Relaxed structures from a DFT study of these cases:
- trimethylaluminium adsorbed on a full inhibitor layer of acetic acid (bound by AcOH + OH* → C2H3O2* + H2O; 3.4 per nm²) on amorphous SiO2 with 4.1 OH per nm²
- the reaction O-H* + AlMe3 → O-AlMe2* + CH4 (AlMe3 = trimethylaluminium) at a full inhibitor layer of acetic acid (bound by AcOH + OH* → C2H3O2* + H2O; 3.4 per nm²) on amorphous SiO2 with 4.1 OH per nm²
- the reaction [C2H3O2]* + AlMe3 → Me* + [C2H3O2]AlMe2 (AlMe3 = trimethylaluminium) at a full inhibitor layer of acetic acid (bound by AcOH + OH* → C2H3O2* + H2O; 3.4 per nm²) on amorphous SiO2 with 4.1 OH per nm²
- trimethylaluminium adsorbed on a full inhibitor layer of acetic acid (bound by AcOH + OH* → C2H3O2* + H2O; 3.4 per nm²), less one molecule per cell, on amorphous SiO2 with 4.1 OH per nm²
- the reaction O-H* + AlMe3 → O-AlMe2* + CH4 (AlMe3 = trimethylaluminium) at a full inhibitor layer of acetic acid (bound by AcOH + OH* → C2H3O2* + H2O; 3.4 per nm²), less one molecule per cell, on amorphous SiO2 with 4.1 OH per nm²
- the reaction [C2H3O2]* + AlMe3 → Me* + [C2H3O2]AlMe2 (AlMe3 = trimethylaluminium) at a full inhibitor layer of acetic acid (bound by AcOH + OH* → C2H3O2* + H2O; 3.4 per nm²), less one molecule per cell, on amorphous SiO2 with 4.1 OH per nm²

They can include metastable forms and reference structures, such as a clean host or a free molecule. Learned potentials proposed many of the starting structures, and made any amorphous part.

A slab (AlC10H25O64Si29), relaxed in r2SCAN+rVV10 with the first 34 atoms held:
129
Lattice="12.0481 0 0 -0.1842 12.0409 0 0 0 27.5" pbc="T T F"
H 6.495 8.504 6
H 1.397 2.37 6.221
H 5.891 4.253 6.189
H 11.44 11.547 6.235
O 0.269 11.591 6.618
O 0.771 2.226 6.933
O 8.161 3.645 7.092
H 10.633 4.226 7.212
Si 6.606 3.958 7.436
Si 6.571 8.685 7.449
Si 0.771 0.764 7.654
O 7.192 10.182 7.743
H 2.94 4.14 7.884
Si 9.444 3.98 8.027
O 5.941 2.668 8.148
O 7.549 7.546 8.092
O 5.076 8.57 8.086
O 2.237 0.405 8.21
O 6.488 5.182 8.481
O 9.145 0.083 8.704
O 11.695 0.874 8.784
O 9.067 5.368 8.81
O 3.884 10.753 8.875
O 9.703 2.679 8.951
Si 7.654 6.183 8.968
Si 7.948 10.878 9
Si 3.326 0.06 9.347
Si 10.2 1.178 9.301
Si 4.285 9.267 9.312
O 8.806 9.659 9.647
O 2.968 8.441 9.835
O 6.863 11.426 10.101
O 5.329 9.28 10.562
O 2.308 11.819 10.685
Si 3.008 4.301 9.329
O 3.002 5.895 9.478
O 4.469 1.166 9.662
Si 5.356 2.519 9.66
O 4.379 3.751 9.986
O 1.8 3.586 10.14
O 7.304 6.464 10.518
Si 2.844 7.027 10.59
O 6.533 2.635 10.781
O 10.343 1.101 10.903
Si 9.204 9.473 11.212
O 1.415 6.79 11.321
O 10.692 10.004 11.467
O 11.74 3.289 11.551
O 4.135 7.042 11.591
O 9.045 3.18 11.74
Si 1.309 3.323 11.664
O 9.011 7.961 11.735
Si 7.115 11.481 11.712
Si 10.46 2.375 11.915
Si 4.974 8.408 11.922
Si 7.609 2.457 11.975
Si 7.666 7.082 11.959
Si 2.003 0.301 12.128
O 7.917 0.875 12.076
O 8.195 10.367 12.089
O 1.969 1.93 12.21
O 0.319 11.83 12.349
O 6.41 7.965 12.523
O 1.746 4.575 12.627
O 5.887 11.254 12.749
Si 1.218 6.11 12.796
Si 11.406 10.619 12.777
O 3.993 9.256 12.889
O 7.957 5.922 13.034
O 2.75 11.627 13.25
O 0.239 9.38 13.334
O 10.733 1.837 13.396
O 11.754 6.085 13.406
O 7.1 2.844 13.47
O 1.96 7.231 13.731
O 10.345 11.259 13.835
Si 3.362 10.298 13.956
H 5.599 4.727 14.133
H 5.133 6.409 14.296
Si 1.146 8.505 14.351
Si 5.92 11.361 14.39
Si 10.326 0.722 14.489
Si 8.537 5.735 14.529
O 9.205 4.274 14.628
O 6.194 0.855 14.82
Si 7.402 1.919 14.785
C 5.204 5.463 14.836
O 9.683 6.865 14.824
O 8.777 1.072 14.857
Si 11.26 6.554 14.893
O 2.258 9.547 14.892
O 7.173 10.439 14.93
O 4.537 10.764 14.949
H 4.219 5.162 15.186
O 0.071 7.853 15.387
H 9.408 3.944 15.532
O 1.52 4.925 15.621
H 2.158 2.141 15.668
O 7.41 6.012 15.676
H 9.472 9.618 15.717
H 3.024 0.613 15.835
O 11.257 0.81 15.774
C 6.133 5.623 15.995
O 7.201 2.823 16.136
O 11.427 5.401 16.067
C 7.607 10.504 16.226
C 2.271 1.256 16.299
C 0.56 4.797 16.34
H 8.31 8.521 16.432
C 8.708 9.537 16.491
Al 0.619 0.285 16.598
O 7.119 11.265 17.022
O 9.176 3.245 17.105
O 5.843 5.483 17.148
H 2.715 1.577 17.247
C 8.002 2.968 17.217
H 11.876 9.929 17.198
H 11.718 3.281 17.518
H 9.127 9.712 17.477
C 0.49 3.998 17.597
H 1.439 3.508 17.782
C 0.204 10.79 17.759
H 1.133 10.484 18.243
H 0.237 4.664 18.424
H 6.824 1.787 18.501
C 7.271 2.783 18.496
H 6.46 3.513 18.533
H 11.514 10.991 18.543
H 7.942 2.911 19.339

A slab (C8H20O64Si29), relaxed in r2SCAN+rVV10 with the first 34 atoms held:
121
Lattice="12.0481 0 0 -0.1842 12.0409 0 0 0 27.5" pbc="T T F"
H 6.495 8.504 6
H 1.397 2.37 6.221
H 5.891 4.253 6.189
H 11.44 11.547 6.235
O 0.269 11.591 6.618
O 0.771 2.226 6.933
O 8.161 3.645 7.092
H 10.633 4.226 7.212
Si 6.606 3.958 7.436
Si 6.571 8.685 7.449
Si 0.771 0.764 7.654
O 7.192 10.182 7.743
H 2.94 4.14 7.884
Si 9.444 3.98 8.027
O 5.941 2.668 8.148
O 7.549 7.546 8.092
O 5.076 8.57 8.086
O 2.237 0.405 8.21
O 6.488 5.182 8.481
O 9.145 0.083 8.704
O 11.695 0.874 8.784
O 9.067 5.368 8.81
O 3.884 10.753 8.875
O 9.703 2.679 8.951
Si 7.654 6.183 8.968
Si 7.948 10.878 9
Si 3.326 0.06 9.347
Si 10.2 1.178 9.301
Si 4.285 9.267 9.312
O 8.806 9.659 9.647
O 2.968 8.441 9.835
O 6.863 11.426 10.101
O 5.329 9.28 10.562
O 2.308 11.819 10.685
Si 3.002 4.302 9.329
O 3.027 5.898 9.453
O 4.472 1.162 9.661
Si 5.354 2.519 9.657
O 4.362 3.739 9.99
O 1.782 3.628 10.16
O 7.33 6.46 10.526
Si 2.864 7.021 10.569
O 6.535 2.664 10.762
O 10.328 1.091 10.906
Si 9.205 9.495 11.214
O 1.417 6.786 11.268
O 10.687 10.042 11.463
O 11.725 3.255 11.573
O 4.141 7.031 11.582
Si 1.29 3.317 11.675
O 9.028 7.983 11.744
Si 7.098 11.484 11.713
O 9.037 3.167 11.776
Si 10.442 2.343 11.942
Si 4.984 8.397 11.922
O 7.888 0.885 12.046
Si 7.584 2.463 11.976
Si 7.699 7.084 11.965
Si 2.007 0.303 12.13
O 8.19 10.38 12.093
O 1.99 1.941 12.213
O 0.31 11.867 12.328
O 6.418 7.937 12.523
O 1.673 4.581 12.662
Si 1.152 6.129 12.726
O 5.868 11.253 12.743
Si 11.423 10.642 12.768
O 3.988 9.236 12.88
O 8.052 5.935 13.036
O 11.662 6.164 13.277
O 0.285 9.396 13.261
O 2.736 11.608 13.251
O 10.727 1.802 13.427
O 7.013 2.851 13.447
H 5.769 5.254 13.635
O 1.894 7.181 13.734
O 10.382 11.246 13.865
Si 3.351 10.275 13.955
Si 1.12 8.51 14.323
H 4.41 6.104 14.412
Si 5.89 11.359 14.389
Si 10.221 0.686 14.49
C 5.188 5.35 14.546
Si 8.531 5.612 14.543
O 9.113 4.115 14.616
O 8.648 1.018 14.705
O 6.098 0.86 14.81
Si 7.314 1.922 14.766
H 4.685 4.403 14.751
Si 11.322 6.512 14.845
O 2.263 9.495 14.88
O 7.162 10.447 14.904
O 4.523 10.73 14.947
O 9.736 6.608 15.035
O -0.01 7.893 15.321
H 9.715 3.941 15.382
O 7.33 5.924 15.604
H 1.774 3.332 15.721
O 0.087 5.378 15.727
C 5.989 5.717 15.76
H 9.45 9.678 15.788
O 10.975 0.769 15.907
O 7.126 2.833 16.118
C 7.525 10.471 16.228
C 11.982 4.175 16.292
H 8.293 8.51 16.408
O 10.894 3.676 16.482
C 8.649 9.537 16.514
H 10.517 1.326 16.557
C 1.231 3.538 16.647
O 5.505 5.858 16.847
O 6.96 11.18 17.018
H 1.058 2.609 17.182
H 1.844 4.226 17.229
C 7.76 2.665 17.319
O 8.785 2.047 17.427
H 9.011 9.698 17.525
H 6.86 4.394 18.171
C 7.03 3.346 18.423
H 6.045 2.889 18.531
H 7.59 3.249 19.348

A slab (AlC11H29O64Si29), relaxed in r2SCAN+rVV10 with the first 34 atoms held:
134
Lattice="12.0481 0 0 -0.1842 12.0409 0 0 0 27.5" pbc="T T F"
H 6.495 8.504 6
H 1.397 2.37 6.221
H 5.891 4.253 6.189
H 11.44 11.547 6.235
O 0.269 11.591 6.618
O 0.771 2.226 6.933
O 8.161 3.645 7.092
H 10.633 4.226 7.212
Si 6.606 3.958 7.436
Si 6.571 8.685 7.449
Si 0.771 0.764 7.654
O 7.192 10.182 7.743
H 2.94 4.14 7.884
Si 9.444 3.98 8.027
O 5.941 2.668 8.148
O 7.549 7.546 8.092
O 5.076 8.57 8.086
O 2.237 0.405 8.21
O 6.488 5.182 8.481
O 9.145 0.083 8.704
O 11.695 0.874 8.784
O 9.067 5.368 8.81
O 3.884 10.753 8.875
O 9.703 2.679 8.951
Si 7.654 6.183 8.968
Si 7.948 10.878 9
Si 3.326 0.06 9.347
Si 10.2 1.178 9.301
Si 4.285 9.267 9.312
O 8.806 9.659 9.647
O 2.968 8.441 9.835
O 6.863 11.426 10.101
O 5.329 9.28 10.562
O 2.308 11.819 10.685
Si 2.99 4.303 9.333
O 2.971 5.897 9.475
O 4.471 1.169 9.668
Si 5.357 2.53 9.668
O 4.363 3.753 9.981
O 1.785 3.608 10.172
O 7.33 6.451 10.527
Si 2.847 7.028 10.592
O 6.515 2.685 10.814
O 10.306 1.07 10.901
Si 9.23 9.489 11.206
O 1.423 6.8 11.344
O 10.726 10.003 11.449
O 11.727 3.226 11.582
O 4.148 7.026 11.574
Si 1.291 3.309 11.687
O 9.02 7.985 11.732
Si 7.115 11.47 11.706
O 9.045 3.155 11.8
Si 10.443 2.315 11.939
Si 4.974 8.4 11.914
Si 7.58 2.478 12.024
Si 7.684 7.09 11.964
Si 2.02 0.297 12.135
O 7.827 0.888 12.087
O 8.259 10.422 12.086
O 1.993 1.932 12.228
O 0.333 11.838 12.342
O 6.42 7.987 12.5
O 1.672 4.564 12.683
O 5.894 11.135 12.72
Si 1.173 6.118 12.8
Si 11.464 10.59 12.76
O 3.949 9.229 12.857
O 7.996 5.992 13.092
O 0.35 9.351 13.223
O 2.773 11.629 13.262
O 10.716 1.717 13.395
O 11.702 6.128 13.405
O 7.131 2.867 13.545
O 1.931 7.159 13.809
Si 3.356 10.27 13.947
O 10.427 11.172 13.878
H 3.955 2.562 14.288
Si 1.154 8.506 14.347
Si 5.912 11.294 14.351
Si 10.256 0.617 14.479
O 6.097 0.811 14.689
O 8.682 0.94 14.744
Si 8.219 6.136 14.714
Si 7.338 1.836 14.794
Si 11.235 6.626 14.896
O 9.669 6.902 14.925
O 2.27 9.525 14.897
O 7.214 10.458 14.932
O 4.559 10.669 14.937
H 2.388 2.623 15.117
H 6.856 8.137 15.061
H 5.91 6.66 15.203
C 3.469 2.534 15.259
O 10.819 3.691 15.296
H 9.186 4.241 15.345
O 0.004 7.96 15.35
O 8.332 4.702 15.435
C 6.866 7.124 15.459
O 4.582 4.647 15.646
H 3.66 1.586 15.76
H 9.12 9.127 15.798
O 11.013 0.71 15.902
C 3.917 3.661 16.11
C 11.544 4.239 16.102
O 11.759 5.559 16.066
C 7.604 10.596 16.232
O 7.121 2.477 16.286
H 10.553 1.326 16.496
H 6.967 7.168 16.543
C 8.86 9.86 16.554
H 9.67 10.592 16.626
H 2.188 6.574 16.73
H 0.449 2.532 16.922
H 3.462 7.78 16.872
O 6.981 11.281 17.005
C 0.195 3.547 17.219
C 3.065 6.861 17.316
C 7.884 2.328 17.389
O 9.093 2.278 17.352
O 3.614 3.726 17.353
Al 4.413 5.461 17.369
H 1.075 4.093 17.549
H 8.759 9.397 17.535
H 11.534 3.479 18.05
H 6.9 5.127 17.981
H 2.707 7.134 18.314
C 6.021 5.552 18.472
C 7.066 2.194 18.628
H 6.135 2.749 18.553
H 6.82 1.132 18.714
H 6.258 6.588 18.732
H 5.886 5.02 19.419
H 7.643 2.497 19.497

A slab (C7H20O62Si29), relaxed in r2SCAN+rVV10 with the first 34 atoms held:
118
Lattice="12.0481 0 0 -0.1842 12.0409 0 0 0 27.5" pbc="T T F"
H 6.495 8.504 6
H 1.397 2.37 6.221
H 5.891 4.253 6.189
H 11.44 11.547 6.235
O 0.269 11.591 6.618
O 0.771 2.226 6.933
O 8.161 3.645 7.092
H 10.633 4.226 7.212
Si 6.606 3.958 7.436
Si 6.571 8.685 7.449
Si 0.771 0.764 7.654
O 7.192 10.182 7.743
H 2.94 4.14 7.884
Si 9.444 3.98 8.027
O 5.941 2.668 8.148
O 7.549 7.546 8.092
O 5.076 8.57 8.086
O 2.237 0.405 8.21
O 6.488 5.182 8.481
O 9.145 0.083 8.704
O 11.695 0.874 8.784
O 9.067 5.368 8.81
O 3.884 10.753 8.875
O 9.703 2.679 8.951
Si 7.654 6.183 8.968
Si 7.948 10.878 9
Si 3.326 0.06 9.347
Si 10.2 1.178 9.301
Si 4.285 9.267 9.312
O 8.806 9.659 9.647
O 2.968 8.441 9.835
O 6.863 11.426 10.101
O 5.329 9.28 10.562
O 2.308 11.819 10.685
Si 2.982 4.296 9.335
O 2.961 5.89 9.492
O 4.471 1.167 9.663
Si 5.351 2.528 9.662
O 4.358 3.751 9.981
O 1.775 3.587 10.157
O 7.316 6.472 10.515
Si 2.843 7.033 10.596
O 6.521 2.677 10.789
O 10.327 1.075 10.899
Si 9.214 9.488 11.211
O 1.412 6.836 11.344
O 10.708 10.008 11.452
O 11.729 3.244 11.596
O 4.139 7.037 11.586
Si 1.297 3.311 11.687
O 9.02 7.981 11.739
Si 7.112 11.487 11.712
O 9.048 3.17 11.764
Si 10.444 2.327 11.927
Si 4.986 8.398 11.924
O 7.882 0.895 12.05
Si 7.592 2.477 11.987
Si 7.691 7.077 11.96
Si 2.014 0.303 12.132
O 8.22 10.399 12.091
O 1.993 1.934 12.222
O 0.321 11.847 12.326
O 6.422 7.949 12.525
O 1.709 4.588 12.636
Si 1.184 6.122 12.787
Si 11.46 10.598 12.752
O 5.895 11.245 12.76
O 3.997 9.245 12.885
O 8.038 5.913 13.004
O 0.347 9.36 13.221
O 2.753 11.616 13.251
O 10.676 1.745 13.397
O 11.718 6.122 13.405
O 7.093 2.849 13.494
O 1.932 7.161 13.809
O 10.425 11.179 13.869
Si 3.365 10.286 13.956
Si 1.154 8.512 14.336
Si 5.906 11.364 14.4
Si 10.259 0.621 14.474
H 10.119 3.989 14.512
Si 8.519 5.658 14.54
O 8.684 0.928 14.74
O 9.187 4.188 14.705
O 6.132 0.866 14.824
Si 7.386 1.881 14.779
Si 11.271 6.597 14.909
O 9.68 6.775 14.917
O 2.28 9.515 14.894
O 7.171 10.454 14.949
O 11.898 3.614 14.968
O 4.537 10.742 14.954
O 0.003 7.957 15.346
H 6.314 5.159 15.497
H 6.667 6.891 15.496
C 7.095 5.9 15.67
H 8.865 8.859 15.844
O 11.028 0.715 15.887
C -0.002 4.228 15.999
O 11.734 5.536 16.101
O 7.278 2.732 16.184
C 7.58 10.536 16.248
H 9.672 10.329 16.383
H 10.591 1.344 16.484
C 8.787 9.703 16.524
H 7.405 5.845 16.715
O 7.017 11.239 17.048
H 0.812 2.622 17.119
O 9.269 2.484 17.221
C 8.1 2.788 17.248
C 0.508 3.654 17.276
H 8.771 9.38 17.563
H 1.333 4.257 17.655
H 11.753 3.694 18.016
H 6.731 4.099 18.237
C 7.38 3.256 18.471
H 6.739 2.439 18.811
H 8.09 3.509 19.253

A molecule (AlC4H9O2), relaxed in r2SCAN+rVV10:
16
AlC4H9O2
C -0.068 -2.625 -1.266
C -0.026 -1.284 -0.628
O 0.583 -0.297 -1.159
O -0.605 -1.062 0.488
H 0.499 -2.632 -2.192
H -1.107 -2.894 -1.458
H 0.33 -3.364 -0.57
Al 0.022 0.737 0.351
C 1.484 1.106 1.576
H 2.186 0.272 1.65
H 1.123 1.314 2.587
H 2.059 1.984 1.267
C -1.398 1.986 -0.095
H -2.099 1.577 -0.827
H -1.981 2.267 0.787
H -1.002 2.916 -0.513
